Crystal record: Sr2MgAl3 (Cm)

This crystal was built from Sr2MgIn3 (Cm; itself a constructed crystal) by replacing In by Al.

How was it computed?
r2SCAN: meta-GGA DFT, gave the structure
HSE06: hybrid DFT, relaxed for itself
PBEsol: plane-wave DFT, relaxed for itself
MACE-MPA-0: machine-learned potential, relaxed for itself

Computing times, on virtual CPUs of a shared AMD EPYC server
Method | k-points | One run
r2SCAN | 9×9×6 | 2 min on 1 CPU
PBEsol | 9×9×6 | 67 s on 1 CPU
r2SCAN+SOC | 9×9×6 | 2.6 min on 6 CPUs
HSE06 | 7×7×5 | 65 s on 4 CPUs
MACE-MPA-0 | n/a | under 1 s on 1 CPU
One run is the wall time to compute the 6-atom cell from scratch, at fixed geometry with those k-points, plus any analysis of its bands, orbitals and charges, which differs between methods.

HSE06 tends to make a metal's bands too wide and its moments too large, so a GGA is often nearer to measurement. The density of states is a broadened average over interpolated bands, and can be 20% or more from the value at the Fermi level itself.

Where are the atoms?
The crystal is monoclinic (Cm). Its primitive cell in fractional coordinates:
a, b, c = 6.236, 6.236, 8.002 Å; α, β, γ = 129.4°, 129.4°, 45.61°
Mg 0.6218 0.6218 0.7943
Sr 0.0074 0.0074 0.0033
Sr 0.904 0.904 0.3983
Al 0.6137 0.6137 0.4131
Al 0.2812 0.2812 0.6065
Al 0.305 0.305 0.9923

What does the calculation predict?
Formation energy (eV/atom): r2SCAN gives −0.231, HSE06 gives −0.218, PBEsol gives −0.200, MACE-MPA-0 gives −0.199
Volume per atom (Å³): r2SCAN gives 26.88, HSE06 gives 26.86, PBEsol gives 26.05, MACE-MPA-0 gives 26.62
Bulk modulus (GPa): PBEsol gives 41, MACE-MPA-0 gives 38
Density of states within 0.4 eV of E_F (states/eV per atom): r2SCAN gives 0.43, HSE06 gives 0.37, PBEsol gives 0.49
Shear modulus (GPa): PBEsol gives 27, MACE-MPA-0 gives 22
Debye temperature from elasticity (K): PBEsol gives 334, MACE-MPA-0 gives 306

It has no band gap in r2SCAN. It has none in HSE06 either.

What is known of its stability?
At 0 K, r2SCAN finds no imaginary vibration at the zone centre.